Relaxed structures: R-3m Ba2NF(0001) on C2/c Y2SiO5(10-1)

6 cells of Ba2NF(0001) on 1 of Y2SiO5(10-1), with [1-100] along [010]; the film is strained by +4.7% and −2.7% in the plane and −0.8% along its normal. The learned potential PET-MAD placed the film on the substrate, for up to three pairs of terminations. DFT then relaxed up to 6 Å on each side of the interface, with the rest of the substrate held and the rest of the film rigid, and the same atoms of each slab alone.

The interface (48 Ba, 24 F, 24 N, 80 O, 16 Si and 32 Y atoms), relaxed in r2SCAN+rVV10:
224
Lattice="6.704 0 0 0 12.4875 0 0 0 60.48" pbc="T T F"
O 0.395 9.418 7.135
O 2.984 3.178 7.16
O 1.784 0.654 7.297
O 1.585 6.897 7.3
Y 1.71 4.808 7.86
Y 1.655 11.051 7.854
Si 2.59 1.858 8.01
Si 0.768 8.102 7.999
O 6.327 4.35 8.089
O 3.739 10.589 8.091
O 3.911 1.316 8.847
Y 5.967 2.315 8.804
O 6.143 7.563 8.825
Y 4.083 8.552 8.806
O 1.522 2.506 9.124
O 1.824 8.751 9.125
O 6.327 0.091 9.492
O 3.731 6.327 9.492
Y 5.83 5.545 9.895
Y 4.233 11.784 9.9
O 1.383 5.298 10.072
O 1.971 11.54 10.069
O 5.968 3.351 10.686
Si 2.751 5.924 10.732
O 4.085 9.591 10.688
Si 0.605 12.168 10.728
Y 1.646 3.095 11.262
Y 1.706 9.342 11.262
O 3.372 4.613 11.467
O 6.68 10.858 11.459
O 0.918 0.916 11.699
O 2.44 7.162 11.698
O 5.743 5.852 12.216
O 4.314 12.095 12.218
O 3.344 2.121 12.503
O 0.009 8.365 12.503
Y 5.062 3.652 12.695
Y 4.994 9.896 12.695
Si 3.963 0.807 13.246
O 0.649 3.321 13.175
Si 6.093 7.051 13.246
O 2.703 9.565 13.175
Y 0.849 1.166 13.917
Y 2.503 7.409 13.917
O 5.29 1.431 13.99
O 4.766 7.675 13.99
O 2.914 0.32 14.392
O 0.438 6.564 14.392
O 2.914 5.276 14.592
O 0.438 11.52 14.592
O 5.29 4.165 14.995
O 4.766 10.408 14.995
Y 0.849 4.43 15.067
Y 2.503 10.674 15.067
Si 3.963 4.789 15.739
Si 6.093 11.032 15.739
O 0.649 2.274 15.81
O 2.703 8.518 15.81
Y 5.062 1.943 16.29
Y 4.994 8.187 16.29
O 3.344 3.474 16.481
O 0.009 9.718 16.481
O 4.334 6.005 16.732
O 5.722 12.249 16.732
O 0.982 4.715 17.319
O 2.37 10.959 17.319
O 3.361 1.002 17.57
O 6.695 7.246 17.57
Y 1.642 2.533 17.761
Y 1.71 8.777 17.761
O 6.055 2.202 18.241
O 4.001 8.446 18.241
Si 0.611 5.932 18.312
Si 2.741 12.175 18.312
Y 5.855 0.046 18.984
Y 4.201 6.29 18.984
O 1.414 0.312 19.056
O 1.938 6.556 19.056
O 6.266 5.444 19.458
O 3.79 11.688 19.458
O 3.79 4.157 19.658
O 6.266 10.4 19.658
O 1.414 3.046 20.061
Y 5.855 3.311 20.133
O 1.938 9.289 20.061
Y 4.201 9.555 20.133
Si 2.741 3.669 20.805
Si 0.611 9.913 20.805
O 6.055 1.155 20.876
O 4.001 7.399 20.876
Y 1.642 0.824 21.356
Y 1.71 7.068 21.356
O 3.378 2.353 21.542
O 6.672 8.605 21.536
O 2.38 4.864 21.831
O 0.985 11.13 21.801
O 5.818 3.553 22.362
O 4.205 9.794 22.382
O 0.017 6.117 22.603
O 3.275 12.352 22.704
Y 5.098 1.393 22.791
Y 4.961 7.619 22.796
Si 6.109 4.799 23.326
O 0.724 1.17 23.354
O 2.648 7.309 23.354
Si 4 11.044 23.355
O 5.419 11.692 23.871
O 4.72 5.407 23.952
Y 2.483 5.167 24.149
Y 1.029 11.531 24.082
O 0.354 4.41 24.603
O 3.147 10.699 24.718
O 0.547 9.447 24.767
O 5.184 1.932 24.976
O 4.852 8.193 25.011
O 2.803 3.07 25.219
Y 2.514 8.373 25.331
Y 0.724 2.205 25.391
Si 6.126 8.886 25.809
O 0.409 0.068 25.955
O 2.978 6.296 25.971
Y 5.032 12.086 26.049
Si 4.129 2.599 26.06
Y 5.118 5.988 26.143
O 0.109 7.598 26.54
O 4.797 3.866 26.811
O 5.563 10.068 26.773
O 3.877 1.287 27.03
F 2.66 8.967 27.421
F 0.687 2.586 27.557
F 4.911 6.463 28.252
Ba 2.449 6.776 29.027
Ba 5.914 8.756 29.23
Ba 2.611 10.838 29.299
Ba 6.112 0.509 29.384
Ba 2.728 2.402 29.376
Ba 6.022 4.347 29.369
N 3.719 8.751 30.686
N 0.457 10.786 30.74
N 3.855 0.338 30.789
N 0.452 2.25 30.928
N 3.889 4.33 30.863
N 0.515 6.538 30.854
Ba 4.862 6.593 32.119
Ba 1.548 8.649 32.24
Ba 4.934 10.784 32.243
Ba 1.601 4.565 32.271
Ba 1.626 0.343 32.369
Ba 4.947 2.431 32.418
F 6.008 0.295 34.047
F 2.656 2.376 34.047
F 6.008 4.457 34.047
F 2.656 6.539 34.047
F 6.008 8.62 34.047
F 2.656 10.701 34.047
Ba 3.766 0.293 35.818
Ba 0.414 2.374 35.818
Ba 3.766 4.455 35.818
Ba 0.414 6.537 35.818
Ba 3.766 8.618 35.818
Ba 0.414 10.699 35.818
N 1.545 0.291 37.309
N 4.897 2.372 37.309
N 1.545 4.453 37.309
N 4.897 6.535 37.309
N 1.545 8.616 37.309
N 4.897 10.697 37.309
Ba 6.021 0.295 38.806
Ba 2.669 2.377 38.806
Ba 6.021 4.458 38.806
Ba 2.669 6.539 38.806
Ba 6.021 8.62 38.806
Ba 2.669 10.702 38.806
F 3.773 0.295 40.565
F 0.421 2.376 40.565
F 3.773 4.457 40.565
F 0.421 6.539 40.565
F 3.773 8.62 40.565
F 0.421 10.701 40.565
Ba 1.532 0.293 42.336
Ba 4.884 2.374 42.336
Ba 1.532 4.455 42.336
Ba 4.884 6.537 42.336
Ba 1.532 8.618 42.336
Ba 4.884 10.699 42.336
N 6.015 0.291 43.827
N 2.663 2.372 43.827
N 6.015 4.453 43.827
N 2.663 6.535 43.827
N 6.015 8.616 43.827
N 2.663 10.697 43.827
Ba 3.786 0.295 45.324
Ba 0.434 2.377 45.324
Ba 3.786 4.458 45.324
Ba 0.434 6.539 45.324
Ba 3.786 8.62 45.324
Ba 0.434 10.702 45.324
F 1.539 0.295 47.083
F 4.891 2.376 47.083
F 1.539 4.457 47.083
F 4.891 6.539 47.083
F 1.539 8.62 47.083
F 4.891 10.701 47.083
Ba 2.649 2.381 48.921
Ba 2.649 6.543 48.921
Ba 2.649 10.706 48.921
Ba 5.962 0.304 48.984
Ba 5.962 4.467 48.984
Ba 5.962 8.629 48.984
N 3.706 0.288 50.253
N 3.706 4.451 50.253
N 3.706 8.613 50.253
N 0.408 2.381 50.579
N 0.408 6.544 50.579
N 0.408 10.707 50.579
Ba 1.514 0.299 51.921
Ba 1.514 4.461 51.921
Ba 1.514 8.624 51.921
Ba 4.951 2.384 52.019
Ba 4.951 6.546 52.019
Ba 4.951 10.709 52.019
F 5.912 0.302 53.231
F 5.912 4.465 53.231
F 5.912 8.627 53.231

The strained slab of R-3m Ba2NF(0001) alone (48 Ba, 24 F and 24 N atoms), relaxed in r2SCAN+rVV10:
96
Lattice="6.704 0 0 0 12.4875 0 0 0 40.32" pbc="T T F"
F 0.311 2.4 7.515
F 4.983 6.456 7.572
F 1.635 8.69 7.564
Ba 5.987 4.459 8.826
Ba 2.684 6.645 8.789
Ba 6.055 8.472 8.79
Ba 6.111 0.408 9.003
Ba 2.558 2.36 8.991
Ba 2.638 10.627 8.954
N 3.885 0.351 10.325
N 3.805 4.367 10.32
N 0.414 6.549 10.387
N 3.773 8.628 10.412
N 0.527 10.742 10.41
N 0.561 2.277 10.684
Ba 4.89 6.52 11.837
Ba 4.963 10.68 11.83
Ba 4.927 2.391 11.925
Ba 1.57 4.468 11.879
Ba 1.544 8.585 11.894
Ba 1.643 0.274 12
F 6.022 0.268 13.678
F 2.671 2.349 13.678
F 6.022 4.43 13.678
F 2.671 6.511 13.678
F 6.022 8.593 13.678
F 2.671 10.674 13.678
Ba 3.781 0.266 15.449
Ba 0.429 2.347 15.449
Ba 3.781 4.428 15.449
Ba 0.429 6.509 15.449
Ba 3.781 8.591 15.449
Ba 0.429 10.672 15.449
N 1.56 0.264 16.94
N 4.912 2.345 16.94
N 1.56 4.426 16.94
N 4.912 6.508 16.94
N 1.56 8.589 16.94
N 4.912 10.67 16.94
Ba 6.035 0.268 18.437
Ba 2.683 2.349 18.437
Ba 6.035 4.431 18.437
Ba 2.683 6.512 18.437
Ba 6.035 8.593 18.437
Ba 2.683 10.675 18.437
F 3.788 0.268 20.196
F 0.436 2.349 20.196
F 3.788 4.43 20.196
F 0.436 6.511 20.196
F 3.788 8.593 20.196
F 0.436 10.674 20.196
Ba 1.546 0.266 21.967
Ba 4.898 2.347 21.967
Ba 1.546 4.428 21.967
Ba 4.898 6.509 21.967
Ba 1.546 8.591 21.967
Ba 4.898 10.672 21.967
N 6.029 0.264 23.458
N 2.677 2.345 23.458
N 6.029 4.426 23.458
N 2.677 6.508 23.458
N 6.029 8.589 23.458
N 2.677 10.67 23.458
Ba 3.801 0.268 24.954
Ba 0.449 2.349 24.954
Ba 3.801 4.431 24.954
Ba 0.449 6.512 24.954
Ba 3.801 8.593 24.954
Ba 0.449 10.675 24.954
F 1.553 0.268 26.714
F 4.905 2.349 26.714
F 1.553 4.43 26.714
F 4.905 6.511 26.714
F 1.553 8.593 26.714
F 4.905 10.674 26.714
Ba 5.977 0.277 28.615
Ba 2.664 2.353 28.552
Ba 5.977 4.439 28.615
Ba 2.664 6.516 28.552
Ba 5.977 8.602 28.615
Ba 2.664 10.678 28.552
N 3.72 0.261 29.884
N 3.72 4.424 29.884
N 3.72 8.586 29.884
N 0.422 2.354 30.21
N 0.422 6.517 30.21
N 0.422 10.679 30.21
Ba 1.529 0.272 31.552
Ba 4.965 2.357 31.65
Ba 1.529 4.434 31.552
Ba 4.965 6.519 31.65
Ba 1.529 8.597 31.552
Ba 4.965 10.682 31.65
F 5.926 0.275 32.862
F 5.926 4.438 32.862
F 5.926 8.6 32.862

The interface (48 Ba, 24 F, 24 N, 80 O, 16 Si and 32 Y atoms), relaxed in r2SCAN+rVV10:
224
Lattice="6.704 0 0 0 12.4875 0 0 0 60.48" pbc="T T F"
O 3.948 6.205 7.121
O 6.107 12.444 7.123
O 1.373 5.324 7.56
O 1.976 11.562 7.557
Y 5.903 5.537 7.708
Y 4.15 11.778 7.704
Si 2.784 5.902 8.189
Si 0.568 12.144 8.19
O 6 3.556 8.313
O 4.055 9.799 8.315
Y 1.461 3.179 8.821
Y 1.892 9.421 8.821
O 0.897 0.965 9.128
O 3.217 4.616 9.129
O 2.464 7.208 9.131
O 0.14 10.86 9.136
O 5.678 5.846 9.846
O 4.377 12.091 9.842
O 3.307 2.072 9.962
O 0.044 8.314 9.963
Y 4.96 3.655 10.241
Y 5.098 9.901 10.241
Si 3.933 0.823 10.793
O 0.611 3.321 10.752
Si 6.122 7.066 10.797
O 2.741 9.565 10.752
Y 0.798 1.146 11.418
Y 2.554 7.391 11.42
O 5.234 1.468 11.553
O 4.821 7.712 11.555
O 2.868 0.327 11.912
O 0.482 6.572 11.919
O 2.921 5.271 12.155
O 0.429 11.515 12.154
O 5.29 4.165 12.557
Y 0.849 4.43 12.63
O 4.766 10.408 12.557
Y 2.503 10.674 12.63
Si 3.963 4.789 13.301
Si 6.093 11.032 13.301
O 0.649 2.274 13.372
O 2.703 8.518 13.372
Y 5.062 1.943 13.853
Y 4.994 8.187 13.853
O 3.344 3.474 14.044
O 0.009 9.718 14.044
O 4.334 6.005 14.294
O 5.722 12.249 14.294
O 0.982 4.715 14.881
O 2.37 10.959 14.881
O 3.361 1.002 15.132
O 6.695 7.246 15.132
Y 1.642 2.533 15.323
Y 1.71 8.777 15.323
O 6.055 2.202 15.803
O 4.001 8.446 15.803
Si 0.611 5.932 15.875
Si 2.741 12.175 15.875
Y 5.855 0.046 16.546
Y 4.201 6.29 16.546
O 1.414 0.312 16.619
O 1.938 6.556 16.619
O 6.266 5.444 17.021
O 3.79 11.688 17.021
O 3.79 4.157 17.221
O 6.266 10.4 17.221
O 1.414 3.046 17.624
O 1.938 9.289 17.624
Y 5.855 3.311 17.696
Y 4.201 9.555 17.696
O 6.055 1.155 18.439
Si 2.741 3.669 18.367
O 4.001 7.399 18.439
Si 0.611 9.913 18.367
Y 1.642 0.824 18.919
Y 1.71 7.068 18.919
O 3.361 2.355 19.11
O 6.695 8.599 19.11
O 2.37 4.886 19.361
O 0.982 11.13 19.361
O 5.722 3.596 19.948
O 4.334 9.84 19.948
O 0.009 6.127 20.198
O 3.344 12.37 20.198
Y 5.062 1.414 20.39
Y 4.994 7.658 20.39
O 0.649 1.083 20.87
Si 6.093 4.812 20.941
O 2.703 7.327 20.87
Si 3.963 11.056 20.941
Y 2.544 5.166 21.606
Y 0.81 11.421 21.607
O 4.791 5.442 21.722
O 5.265 11.687 21.729
O 0.502 4.303 22.014
O 2.862 10.537 22.033
O 0.397 9.142 22.106
O 2.956 2.905 22.191
O 5.345 1.902 22.683
Y 0.871 2.215 22.723
O 4.719 8.124 22.69
Y 2.465 8.451 22.755
Si 6.05 8.822 23.288
Si 4.03 2.571 23.356
O 0.787 0.092 23.517
O 2.609 6.34 23.504
Y 4.88 6.065 24.114
O 5.78 10.151 24.14
O 4.287 3.91 24.204
Y 5.26 12.276 24.229
O 3.546 1.44 24.429
O 6.63 7.759 24.384
O 6.676 5.057 24.949
O 0.864 2.482 24.999
O 2.416 8.823 25.11
O 3.423 11.33 25.297
Y 1.761 0.367 25.489
Y 1.692 6.48 25.489
Si 0.317 3.752 25.871
O 3.799 5.921 26.031
Y 6.666 9.687 26.12
Si 3.157 9.923 26.108
O 6.535 11.914 26.053
Y 3.698 3.697 26.329
O 1.597 4.399 26.681
O 4.542 9.389 26.805
O 5.836 3.309 26.882
F 0.477 7.616 27.107
F 2.761 1.651 27.192
O 1.972 10.28 27.205
F 3.777 4.231 28.474
Ba 4.68 6.596 28.9
Ba 1.335 4.146 29.338
Ba 1.46 0.01 29.364
Ba 4.855 2.044 29.369
Ba 1.446 8.519 29.436
Ba 4.691 10.564 29.387
N 5.822 8.513 30.637
N 2.589 6.467 30.675
N 5.989 0.026 30.841
N 2.609 2.032 30.788
N 2.586 10.579 30.927
N 6.042 4.163 31.076
Ba 3.686 4.308 32.106
Ba 0.296 6.285 32.229
Ba 3.74 8.36 32.284
Ba 3.715 0.129 32.382
Ba 0.382 2.163 32.397
Ba 0.34 10.53 32.358
F 1.433 0.079 34.062
F 4.785 2.16 34.062
F 1.433 4.242 34.062
F 4.785 6.323 34.062
F 1.433 8.404 34.062
F 4.785 10.485 34.062
Ba 5.895 0.077 35.833
Ba 2.543 2.158 35.833
Ba 5.895 4.239 35.833
Ba 2.543 6.321 35.833
Ba 5.895 8.402 35.833
Ba 2.543 10.483 35.833
N 3.674 0.075 37.324
N 0.322 2.156 37.324
N 3.674 4.237 37.324
N 0.322 6.319 37.324
N 3.674 8.4 37.324
N 0.322 10.481 37.324
Ba 1.445 0.08 38.82
Ba 4.797 2.161 38.82
Ba 1.445 4.242 38.82
Ba 4.797 6.323 38.82
Ba 1.445 8.405 38.82
Ba 4.797 10.486 38.82
F 5.902 0.079 40.58
F 2.55 2.16 40.58
F 5.902 4.242 40.58
F 2.55 6.323 40.58
F 5.902 8.404 40.58
F 2.55 10.485 40.58
Ba 3.66 0.077 42.351
Ba 0.308 2.158 42.351
Ba 3.66 4.239 42.351
Ba 0.308 6.321 42.351
Ba 3.66 8.402 42.351
Ba 0.308 10.483 42.351
N 1.439 0.075 43.842
N 4.791 2.156 43.842
N 1.439 4.237 43.842
N 4.791 6.319 43.842
N 1.439 8.4 43.842
N 4.791 10.481 43.842
Ba 5.915 0.08 45.338
Ba 2.563 2.161 45.338
Ba 5.915 4.242 45.338
Ba 2.563 6.323 45.338
Ba 5.915 8.405 45.338
Ba 2.563 10.486 45.338
F 3.667 0.079 47.098
F 0.315 2.16 47.098
F 3.667 4.242 47.098
F 0.315 6.323 47.098
F 3.667 8.404 47.098
F 0.315 10.485 47.098
Ba 1.426 0.084 48.935
Ba 1.426 4.246 48.935
Ba 1.426 8.409 48.935
Ba 4.739 2.17 48.998
Ba 4.739 6.332 48.998
Ba 4.739 10.495 48.998
N 2.482 2.154 50.268
N 2.482 6.316 50.268
N 2.482 10.479 50.268
N 5.888 0.084 50.594
N 5.888 4.247 50.594
N 5.888 8.409 50.594
Ba 0.291 2.164 51.936
Ba 0.291 6.327 51.936
Ba 0.291 10.489 51.936
Ba 3.727 0.087 52.033
Ba 3.727 4.249 52.033
Ba 3.727 8.412 52.033
F 4.688 2.168 53.246
F 4.688 6.33 53.246
F 4.688 10.493 53.246
